Relaxed crystal structures

YTaCo4B4 (P4/mmm), relaxed in r2SCAN:
{"group": "P4/mmm", "cell": {"a": 3.449, "c": 8.882}, "sites": [["Y", "1a", 0, 0, 0], ["Ta", "1d", 0.5, 0.5, 0.5], ["Co", "4i", 0, 0.5, 0.2695], ["B", "2g", 0, 0, 0.3951], ["B", "2h", 0.5, 0.5, 0.161]]}

YTaCo4B4 (P4/mmm), relaxed in PBEsol:
{"group": "P4/mmm", "cell": {"a": 3.431, "c": 8.813}, "sites": [["Y", "1a", 0, 0, 0], ["Ta", "1d", 0.5, 0.5, 0.5], ["Co", "4i", 0, 0.5, 0.2674], ["B", "2g", 0, 0, 0.3949], ["B", "2h", 0.5, 0.5, 0.1547]]}

Ca3Pt7B2 (R-3m), relaxed in r2SCAN:
{"group": "R-3m", "cell": {"a": 5.49, "c": 22.737}, "sites": [["Ca", "3a", 0, 0, 0], ["Ca", "6c", 0, 0, 0.144], ["Pt", "3b", 0, 0, 0.5], ["Pt", "18h", 0.1656, 0.8344, 0.3992], ["B", "6c", 0, 0, 0.3316]]}

NdRh3B2 (P6/mmm), relaxed in r2SCAN:
{"group": "P6/mmm", "cell": {"a": 5.458, "c": 3.124}, "sites": [["Nd", "1a", 0, 0, 0], ["Rh", "3g", 0.5, 0, 0.5], ["B", "2c", "1/3", "2/3", 0]]}
